Relaxed structures from a DFT study of these cases:
- tris(dimethylamino)silane adsorbed on bare W(110)
- the reaction SiH(NMe2)3 → Si(NMe2)3* + H* (SiH(NMe2)3 = tris(dimethylamino)silane) on bare W(110)
- the reaction SiH(NMe2)3 → SiH(NMe2)2* + NMe2* (SiH(NMe2)3 = tris(dimethylamino)silane) on bare W(110)

They can include metastable forms and reference structures, such as a clean host or a free molecule. Learned potentials proposed many of the starting structures, and made any amorphous part.

A slab (C6H19N3SiW64), relaxed in r2SCAN+rVV10 with the first 32 atoms held:
93
Lattice="10.9511 0 0 -3.6504 10.3248 0 0 0 27.5" pbc="T T F"
W 0.913 1.291 6
W 3.65 1.291 6
W 6.388 1.291 6
W 9.126 1.291 6
W 0 3.872 6
W 2.738 3.872 6
W 5.476 3.872 6
W 8.213 3.872 6
W -0.913 6.453 6
W 1.825 6.453 6
W 4.563 6.453 6
W 7.301 6.453 6
W -1.825 9.034 6
W 0.913 9.034 6
W 3.65 9.034 6
W 6.388 9.034 6
W 0 0 8.235
W 2.738 0 8.235
W 5.476 0 8.235
W 8.213 0 8.235
W -0.913 2.581 8.235
W 1.825 2.581 8.235
W 4.563 2.581 8.235
W 7.301 2.581 8.235
W -1.825 5.162 8.235
W 0.913 5.162 8.235
W 3.65 5.162 8.235
W 6.388 5.162 8.235
W -2.738 7.744 8.235
W 0 7.744 8.235
W 2.738 7.744 8.235
W 5.476 7.744 8.235
W 0.911 1.291 10.469
W 3.67 1.285 10.497
W 6.374 1.303 10.5
W 9.123 1.289 10.473
W 0.004 3.87 10.473
W 2.753 3.86 10.483
W 5.479 3.868 10.477
W 8.216 3.873 10.469
W -0.912 6.451 10.478
W 1.826 6.451 10.468
W 4.562 6.455 10.466
W 7.3 6.457 10.476
W -1.83 9.033 10.47
W 0.916 9.037 10.473
W 3.635 9.049 10.484
W 6.386 9.035 10.474
W 8.22 -0.001 12.62
W -0.902 2.583 12.623
W 1.805 2.576 12.632
W 7.313 2.604 12.645
W -1.816 5.166 12.633
W 0.917 5.163 12.641
W 3.657 5.186 12.614
W 6.396 5.188 12.612
W -0.003 7.726 12.621
W 2.733 7.73 12.616
W 5.475 7.749 12.641
W 8.204 7.744 12.645
W -0.943 10.293 12.592
W 7.289 10.319 12.642
W 4.567 2.584 12.769
W 1.806 10.305 12.799
H 7.29 3.284 14.83
H 2.193 3.122 15.005
N 4.257 2.671 15.135
H 2.544 1.383 15.199
H 0.618 8.336 15.25
N 1.691 10.152 15.167
H 3.81 4.726 15.316
H 2.922 8.441 15.346
H -0.417 9.767 15.276
H 8.62 2.229 15.408
H 5.538 4.355 15.447
H 3.805 9.974 15.437
C 2.843 2.383 15.508
C 0.525 9.355 15.641
C 7.759 2.833 15.724
C 4.543 4.014 15.718
C 2.888 9.464 15.735
Si 5.303 1.458 15.948
H 8.132 3.689 16.303
N 6.79 2.078 16.48
H 2.688 2.494 16.588
H 0.501 9.316 16.738
H 4.441 3.991 16.811
H 2.825 9.422 16.832
H 4.596 1.167 17.226
H 8.181 0.982 17.644
C 7.324 1.657 17.768
H 7.664 2.532 18.333
H 6.564 1.144 18.357

A slab (C6H19N3SiW64), relaxed in r2SCAN+rVV10 with the first 32 atoms held:
93
Lattice="10.9511 0 0 -3.6504 10.3248 0 0 0 27.5" pbc="T T F"
W 0.913 1.291 6
W 3.65 1.291 6
W 6.388 1.291 6
W 9.126 1.291 6
W 0 3.872 6
W 2.738 3.872 6
W 5.476 3.872 6
W 8.213 3.872 6
W -0.913 6.453 6
W 1.825 6.453 6
W 4.563 6.453 6
W 7.301 6.453 6
W -1.825 9.034 6
W 0.913 9.034 6
W 3.65 9.034 6
W 6.388 9.034 6
W 0 0 8.235
W 2.738 0 8.235
W 5.476 0 8.235
W 8.213 0 8.235
W -0.913 2.581 8.235
W 1.825 2.581 8.235
W 4.563 2.581 8.235
W 7.301 2.581 8.235
W -1.825 5.162 8.235
W 0.913 5.162 8.235
W 3.65 5.162 8.235
W 6.388 5.162 8.235
W -2.738 7.744 8.235
W 0 7.744 8.235
W 2.738 7.744 8.235
W 5.476 7.744 8.235
W 0.922 1.272 10.479
W 3.641 1.3 10.492
W 6.374 1.3 10.481
W 9.128 1.289 10.468
W 0.006 3.866 10.476
W 2.759 3.873 10.479
W 5.481 3.871 10.477
W 8.216 3.87 10.474
W -0.913 6.452 10.471
W 1.824 6.452 10.466
W 4.565 6.456 10.478
W 7.301 6.452 10.48
W -1.826 9.03 10.474
W 0.897 9.044 10.48
W 3.65 9.034 10.468
W 6.382 9.031 10.479
W 8.214 0.002 12.634
W 10.941 0.007 12.618
W -0.913 2.586 12.638
W 7.321 2.588 12.627
W -1.818 5.157 12.645
W 0.892 5.172 12.637
W 3.666 5.181 12.631
W 6.396 5.161 12.631
W -0.005 7.721 12.621
W 2.726 7.749 12.629
W 5.473 7.739 12.64
W 8.209 7.731 12.627
W 1.838 10.315 12.608
W 1.835 2.567 12.712
W 4.613 2.568 12.784
W -0.905 10.297 12.783
H 2.141 4.25 13.715
Si 2.791 1.862 14.935
N 2.75 0.018 15.076
N 4.512 2.529 15.094
H 0.631 0.234 15.269
H 5.824 0.864 15.314
H 3.634 4.47 15.311
H 1.096 9.642 15.321
H 0.324 3.276 15.416
H 5.406 4.407 15.443
H -2.399 8.9 15.432
H 6.551 2.432 15.591
H -0.156 8.459 15.634
C 5.642 1.841 15.75
C 4.476 3.887 15.692
C -2.203 9.949 15.67
C 0.112 9.515 15.76
N 1.992 2.436 16.361
C 0.68 3.041 16.42
H 5.474 1.745 16.83
H 4.375 3.825 16.781
H 0.144 9.742 16.833
H -2.183 10.079 16.758
H -0.054 2.373 16.897
H 0.705 3.976 16.997
H 3.48 1.643 17.623
C 2.507 2.135 17.68
H 1.832 1.469 18.239
H 2.628 3.048 18.28

A slab (C6H19N3SiW64), relaxed in r2SCAN+rVV10 with the first 32 atoms held:
93
Lattice="10.9511 0 0 -3.6504 10.3248 0 0 0 27.5" pbc="T T F"
W 0.913 1.291 6
W 3.65 1.291 6
W 6.388 1.291 6
W 9.126 1.291 6
W 0 3.872 6
W 2.738 3.872 6
W 5.476 3.872 6
W 8.213 3.872 6
W -0.913 6.453 6
W 1.825 6.453 6
W 4.563 6.453 6
W 7.301 6.453 6
W -1.825 9.034 6
W 0.913 9.034 6
W 3.65 9.034 6
W 6.388 9.034 6
W 0 0 8.235
W 2.738 0 8.235
W 5.476 0 8.235
W 8.213 0 8.235
W -0.913 2.581 8.235
W 1.825 2.581 8.235
W 4.563 2.581 8.235
W 7.301 2.581 8.235
W -1.825 5.162 8.235
W 0.913 5.162 8.235
W 3.65 5.162 8.235
W 6.388 5.162 8.235
W -2.738 7.744 8.235
W 0 7.744 8.235
W 2.738 7.744 8.235
W 5.476 7.744 8.235
W 0.915 1.289 10.475
W 3.651 1.291 10.472
W 6.387 1.291 10.477
W 9.124 1.288 10.478
W -0.01 3.873 10.481
W 2.725 3.878 10.492
W 5.476 3.875 10.473
W 8.211 3.871 10.473
W -0.899 6.44 10.491
W 1.834 6.459 10.466
W 4.565 6.457 10.47
W 7.308 6.451 10.476
W -1.825 9.031 10.471
W 0.915 9.03 10.472
W 3.655 9.042 10.474
W 6.39 9.035 10.479
W 5.473 0.01 12.635
W 8.219 0.001 12.639
W 4.57 2.565 12.638
W 7.293 2.573 12.632
W 10.028 2.583 12.62
W 3.668 5.146 12.649
W 6.37 5.156 12.622
W 5.482 7.729 12.634
W -0.003 7.757 12.633
W 8.205 7.758 12.633
W -0.901 10.314 12.628
W 7.299 10.323 12.633
W 1.822 2.542 12.651
W 9.122 5.154 12.695
W 2.738 7.76 12.652
W 0.92 5.202 12.766
H 2.268 4.892 13.958
H 8.53 5.785 14.572
H 2.929 7.55 14.764
H 2.084 2.906 14.854
H -1.172 7.968 15.328
Si 0.608 5.338 15.368
H 1.348 8.205 15.366
H 0.865 1.766 15.531
H 8.999 4.272 15.525
C 8.888 5.352 15.607
C 1.465 2.661 15.741
H 3.751 5.403 15.717
C 2.209 7.614 15.666
N -0.891 5.99 16.064
N 1.876 6.322 16.149
N 0.67 3.787 16.156
H 8.004 5.593 16.208
C -1.069 7.404 16.285
H 2.807 8.185 16.386
H 2.216 2.389 16.5
C 3.074 5.613 16.569
H -0.226 7.814 16.839
H -1.986 7.585 16.854
H 2.819 4.668 17.044
H 3.636 6.225 17.281
H -0.46 2.676 17.548
C 0.164 3.579 17.504
H -0.432 4.432 17.819
H 0.985 3.444 18.224

A slab (C6H19N3SiW64), relaxed in r2SCAN+rVV10 with the first 32 atoms held:
93
Lattice="10.9511 0 0 -3.6504 10.3248 0 0 0 27.5" pbc="T T F"
W 0.913 1.291 6
W 3.65 1.291 6
W 6.388 1.291 6
W 9.126 1.291 6
W 0 3.872 6
W 2.738 3.872 6
W 5.476 3.872 6
W 8.213 3.872 6
W -0.913 6.453 6
W 1.825 6.453 6
W 4.563 6.453 6
W 7.301 6.453 6
W -1.825 9.034 6
W 0.913 9.034 6
W 3.65 9.034 6
W 6.388 9.034 6
W 0 0 8.235
W 2.738 0 8.235
W 5.476 0 8.235
W 8.213 0 8.235
W -0.913 2.581 8.235
W 1.825 2.581 8.235
W 4.563 2.581 8.235
W 7.301 2.581 8.235
W -1.825 5.162 8.235
W 0.913 5.162 8.235
W 3.65 5.162 8.235
W 6.388 5.162 8.235
W -2.738 7.744 8.235
W 0 7.744 8.235
W 2.738 7.744 8.235
W 5.476 7.744 8.235
W 0.905 1.271 10.454
W 3.643 1.298 10.488
W 6.387 1.293 10.473
W 9.122 1.294 10.478
W 0.005 3.865 10.486
W 2.727 3.886 10.494
W 5.461 3.879 10.478
W 8.212 3.872 10.462
W -0.899 6.443 10.483
W 1.84 6.444 10.485
W 4.568 6.459 10.467
W 7.306 6.453 10.471
W -1.82 9.031 10.472
W 0.912 9.036 10.47
W 3.653 9.039 10.476
W 6.39 9.028 10.478
W 8.207 0.004 12.645
W 4.572 2.554 12.638
W 7.297 2.574 12.63
W 10.005 2.582 12.628
W 6.404 5.164 12.613
W 9.093 5.155 12.626
W -2.724 7.758 12.644
W 0.001 7.761 12.63
W 2.749 7.757 12.612
W 5.49 7.751 12.624
W -3.625 10.32 12.64
W -0.883 10.318 12.645
W 1.837 10.324 12.645
W 1.836 2.588 12.725
W 0.871 5.181 12.758
W 3.67 5.171 12.757
H 0.354 1.668 13.717
Si 2.109 3.905 14.892
N 3.703 4.85 15.028
N 0.724 5.142 15.047
H 4.606 2.904 15.119
H -1.38 5.006 15.235
H 1.501 7.113 15.248
H -0.539 3.432 15.268
H 5.718 4.273 15.349
H 2.208 1.101 15.449
H 3.322 6.915 15.385
H -0.228 6.953 15.499
C 4.709 3.905 15.564
C -0.481 4.473 15.585
C 0.742 6.473 15.683
C 3.883 6.091 15.813
H 4.938 6.373 15.77
C 2.128 1.541 16.445
N 1.994 2.978 16.353
H 4.581 3.786 16.647
H -0.475 4.503 16.681
H 0.889 6.402 16.768
H 1.258 1.094 16.945
H 3.596 5.944 16.861
H 3.026 1.257 17.014
H 1.811 4.68 17.576
C 1.919 3.598 17.659
H 1.061 3.219 18.23
H 2.82 3.397 18.258

A slab (C6H19N3SiW64), relaxed in r2SCAN+rVV10 with the first 32 atoms held:
93
Lattice="10.9511 0 0 -3.6504 10.3248 0 0 0 27.5" pbc="T T F"
W 0.913 1.291 6
W 3.65 1.291 6
W 6.388 1.291 6
W 9.126 1.291 6
W 0 3.872 6
W 2.738 3.872 6
W 5.476 3.872 6
W 8.213 3.872 6
W -0.913 6.453 6
W 1.825 6.453 6
W 4.563 6.453 6
W 7.301 6.453 6
W -1.825 9.034 6
W 0.913 9.034 6
W 3.65 9.034 6
W 6.388 9.034 6
W 0 0 8.235
W 2.738 0 8.235
W 5.476 0 8.235
W 8.213 0 8.235
W -0.913 2.581 8.235
W 1.825 2.581 8.235
W 4.563 2.581 8.235
W 7.301 2.581 8.235
W -1.825 5.162 8.235
W 0.913 5.162 8.235
W 3.65 5.162 8.235
W 6.388 5.162 8.235
W -2.738 7.744 8.235
W 0 7.744 8.235
W 2.738 7.744 8.235
W 5.476 7.744 8.235
W 0.915 1.29 10.47
W 3.664 1.281 10.479
W 6.405 1.276 10.488
W 9.127 1.291 10.471
W 0.001 3.871 10.479
W 2.74 3.87 10.47
W 5.475 3.873 10.465
W 8.213 3.875 10.473
W -0.916 6.452 10.473
W 1.826 6.452 10.47
W 4.548 6.465 10.481
W 7.301 6.453 10.468
W -1.827 9.035 10.465
W 0.932 9.024 10.488
W 3.632 9.047 10.496
W 6.371 9.044 10.481
W 0.015 0.01 12.617
W -0.901 2.584 12.625
W 1.83 2.578 12.644
W 4.559 2.611 12.616
W 7.312 2.612 12.604
W 3.645 5.146 12.618
W 0.913 5.15 12.624
W 6.393 5.17 12.633
W 9.124 5.164 12.645
W -0.025 7.723 12.603
W 5.491 7.732 12.598
W 8.207 7.737 12.633
W -0.941 10.318 12.616
W 5.471 0.005 12.761
W 8.229 0.02 12.796
W 2.725 7.723 12.794
N 5.14 0.244 15.005
N 2.811 7.636 15.061
Si 3.008 9.489 15.14
N 4.696 10.279 15.062
H 6.05 2.167 15.158
H 4.859 7.045 15.227
H 0.687 7.465 15.233
H 5.915 8.53 15.213
H -0.042 9.091 15.158
H 7.826 2.02 15.25
H 3.1 0.421 15.446
H 4.317 2.122 15.434
C 5.258 1.584 15.614
H 3.687 5.813 15.622
C 0.26 10.025 15.618
H 6.705 10.032 15.618
H 9.459 1.61 15.71
H 1.596 6.048 15.694
C 3.904 6.883 15.716
C 1.591 7.14 15.739
C 5.762 9.482 15.709
C 8.423 1.264 15.751
H 5.419 1.509 16.698
H 2.991 9.501 16.675
H 0.389 9.891 16.7
H 8.108 1.168 16.798
H 3.968 7.148 16.78
H 1.572 7.466 16.788
H 5.533 9.328 16.773

A slab (C6H19N3SiW64), relaxed in r2SCAN+rVV10 with the first 32 atoms held:
93
Lattice="10.9511 0 0 -3.6504 10.3248 0 0 0 27.5" pbc="T T F"
W 0.913 1.291 6
W 3.65 1.291 6
W 6.388 1.291 6
W 9.126 1.291 6
W 0 3.872 6
W 2.738 3.872 6
W 5.476 3.872 6
W 8.213 3.872 6
W -0.913 6.453 6
W 1.825 6.453 6
W 4.563 6.453 6
W 7.301 6.453 6
W -1.825 9.034 6
W 0.913 9.034 6
W 3.65 9.034 6
W 6.388 9.034 6
W 0 0 8.235
W 2.738 0 8.235
W 5.476 0 8.235
W 8.213 0 8.235
W -0.913 2.581 8.235
W 1.825 2.581 8.235
W 4.563 2.581 8.235
W 7.301 2.581 8.235
W -1.825 5.162 8.235
W 0.913 5.162 8.235
W 3.65 5.162 8.235
W 6.388 5.162 8.235
W -2.738 7.744 8.235
W 0 7.744 8.235
W 2.738 7.744 8.235
W 5.476 7.744 8.235
W 0.911 1.292 10.476
W 3.645 1.275 10.457
W 6.38 1.299 10.485
W 9.127 1.29 10.473
W -0.001 3.872 10.464
W 2.745 3.865 10.483
W 5.463 3.887 10.497
W 8.199 3.879 10.481
W 1.837 6.445 10.481
W 4.577 6.444 10.483
W -0.91 6.453 10.473
W 7.306 6.458 10.467
W -1.825 9.031 10.481
W 0.916 9.03 10.469
W 3.649 9.035 10.47
W 6.391 9.037 10.475
W 2.747 0.016 12.627
W 1.815 2.576 12.624
W 7.339 2.559 12.643
W 10.039 2.568 12.63
W -1.817 5.159 12.616
W 0.874 5.159 12.623
W -2.726 7.742 12.629
W 0.012 7.76 12.639
W 2.739 7.771 12.624
W 5.487 7.753 12.612
W -3.646 10.324 12.649
W 4.59 10.311 12.64
W 4.551 2.604 12.726
W 1.831 10.319 12.65
W 3.602 5.18 12.751
W 6.398 5.177 12.763
H 5.832 1.639 13.727
Si 4.743 3.935 14.905
N 6.371 4.832 15.047
N 3.394 5.207 15.029
H 7.264 2.878 15.141
H 1.285 5.097 15.185
H 4.207 7.164 15.238
H 2.113 3.512 15.251
H 8.375 4.239 15.388
H 6.012 6.902 15.4
H 2.468 7.039 15.448
H 4.435 1.128 15.508
C 7.363 3.876 15.591
C 2.175 4.558 15.555
H 7.634 6.352 15.749
C 3.425 6.541 15.657
C 6.577 6.078 15.82
N 4.597 3.029 16.374
C 4.469 1.593 16.492
H 7.222 3.753 16.671
H 2.16 4.604 16.651
H 3.541 6.472 16.746
H 6.317 5.941 16.876
H 3.543 1.325 17.021
H 5.311 1.162 17.053
H 4.628 4.764 17.567
C 4.591 3.679 17.668
H 3.682 3.428 18.233
H 5.449 3.37 18.285

A slab (C6H19N3SiW64), relaxed in r2SCAN+rVV10 with the first 32 atoms held:
93
Lattice="10.9511 0 0 -3.6504 10.3248 0 0 0 27.5" pbc="T T F"
W 0.913 1.291 6
W 3.65 1.291 6
W 6.388 1.291 6
W 9.126 1.291 6
W 0 3.872 6
W 2.738 3.872 6
W 5.476 3.872 6
W 8.213 3.872 6
W -0.913 6.453 6
W 1.825 6.453 6
W 4.563 6.453 6
W 7.301 6.453 6
W -1.825 9.034 6
W 0.913 9.034 6
W 3.65 9.034 6
W 6.388 9.034 6
W 0 0 8.235
W 2.738 0 8.235
W 5.476 0 8.235
W 8.213 0 8.235
W -0.913 2.581 8.235
W 1.825 2.581 8.235
W 4.563 2.581 8.235
W 7.301 2.581 8.235
W -1.825 5.162 8.235
W 0.913 5.162 8.235
W 3.65 5.162 8.235
W 6.388 5.162 8.235
W -2.738 7.744 8.235
W 0 7.744 8.235
W 2.738 7.744 8.235
W 5.476 7.744 8.235
W 0.905 1.271 10.454
W 3.643 1.298 10.488
W 6.387 1.293 10.474
W 9.122 1.293 10.478
W 0.005 3.865 10.485
W 2.728 3.886 10.494
W 5.461 3.879 10.478
W 8.212 3.872 10.461
W -0.899 6.443 10.483
W 1.84 6.444 10.485
W 4.568 6.459 10.467
W 7.306 6.453 10.471
W -1.82 9.032 10.472
W 0.912 9.036 10.47
W 3.653 9.039 10.476
W 6.39 9.028 10.479
W 8.206 0.005 12.644
W 4.572 2.554 12.638
W 7.299 2.575 12.629
W 10.005 2.582 12.628
W 6.405 5.164 12.612
W 9.095 5.155 12.626
W -2.725 7.757 12.645
W 0.001 7.762 12.63
W 2.749 7.756 12.612
W 5.49 7.75 12.625
W -3.626 10.319 12.639
W -0.883 10.317 12.644
W 1.837 10.323 12.645
W 1.836 2.588 12.723
W 0.872 5.182 12.759
W 3.671 5.172 12.756
H 0.353 1.668 13.716
Si 2.109 3.901 14.891
N 3.711 4.836 15.024
N 0.731 5.143 15.048
H 4.598 2.882 15.094
H -1.372 5.023 15.247
H 1.521 7.11 15.241
H -0.543 3.443 15.27
H 5.721 4.24 15.341
H 2.177 1.099 15.448
H 3.342 6.899 15.406
H -0.207 6.958 15.507
C 4.709 3.878 15.551
C -0.476 4.482 15.591
C 0.762 6.474 15.684
C 3.905 6.07 15.818
H 4.961 6.349 15.763
C 2.136 1.54 16.445
N 1.991 2.976 16.354
H 4.578 3.746 16.631
H -0.463 4.506 16.687
H 0.916 6.403 16.767
H 3.632 5.913 16.868
H 1.289 1.092 16.982
H 3.058 1.261 16.978
H 1.82 4.679 17.579
C 1.938 3.598 17.66
H 1.093 3.213 18.248
H 2.851 3.403 18.243
